Relaxed structures: F-43m InAs(110) on Fm-3m Li2Se(110)

1 cell of InAs(110) on 1 of Li2Se(110), with [1-10] along [1-10]; the film is strained by −2.2% and −2.2% in the plane and +1.9% along its normal. The learned potential PET-MAD placed the film on the substrate, for up to three pairs of terminations. DFT then relaxed up to 6 Å on each side of the interface, with the rest of the substrate held and the rest of the film rigid, and the same atoms of each slab alone.

The interface (11 As, 11 In, 18 Li and 9 Se atoms), relaxed in r2SCAN+rVV10:
49
Lattice="4.2101 0 0 0 5.9539 0 0 0 56" pbc="T T F"
Se 0.004 5.953 7.441
Li 2.107 1.322 7.546
Li 2.109 4.629 7.54
Li 4.21 1.465 9.524
Se 2.108 2.977 9.485
Li 0 4.489 9.528
Se 0.001 0 11.638
Li 2.105 1.487 11.621
Li 2.109 4.47 11.622
Li 0 1.489 13.716
Se 2.105 2.977 13.716
Li 0 4.465 13.716
Se 0 0 15.821
Li 2.105 1.489 15.821
Li 2.105 4.465 15.821
Li 0 1.489 17.926
Se 2.105 2.977 17.926
Li 0 4.465 17.926
Se 0 0 20.023
Li 2.103 1.485 20.006
Li 2.106 4.467 20.008
Li 4.207 1.525 22.09
Se 2.105 2.969 22.099
Li 4.209 4.45 22.097
Li 2.105 4.531 24.09
Se 0 0.031 24.171
Li 2.104 1.531 24.329
As 2.103 3.169 26.288
In 4.209 4.669 26.585
As 4.207 0.365 28.592
In 2.102 1.896 28.557
As 2.104 3.325 30.76
In 4.209 4.857 30.762
As 4.208 0.349 32.944
In 2.104 1.882 32.945
As 2.103 3.326 35.137
In 4.209 4.859 35.137
As 4.208 0.349 37.33
In 2.104 1.882 37.33
As 2.103 3.326 39.522
In 4.209 4.859 39.523
As 4.208 0.349 41.715
In 2.104 1.882 41.715
As 2.105 3.294 43.931
In 0 4.834 43.87
As 4.209 0.354 46.056
In 2.105 1.892 46.186
In 4.208 4.408 47.812
As 2.103 3.096 48.558

The strained slab of F-43m InAs(110) alone (11 As and 11 In atoms), relaxed in r2SCAN+rVV10:
22
Lattice="4.2101 0 0 0 5.9539 0 0 0 35.84" pbc="T T F"
As 2.102 3.099 6.693
In 4.207 4.412 7.437
In 2.106 1.895 9.062
As 0 0.356 9.195
As 2.106 3.294 11.319
In 0 4.836 11.378
As 4.208 0.349 13.533
In 2.104 1.882 13.533
As 2.103 3.326 15.726
In 4.209 4.859 15.726
As 4.208 0.349 17.918
In 2.104 1.882 17.918
As 2.103 3.326 20.111
In 4.209 4.859 20.111
As 4.208 0.349 22.304
In 2.104 1.882 22.304
As 2.105 3.294 24.52
In 0 4.834 24.458
As 4.209 0.354 26.644
In 2.105 1.892 26.774
In 4.208 4.408 28.401
As 2.103 3.096 29.147
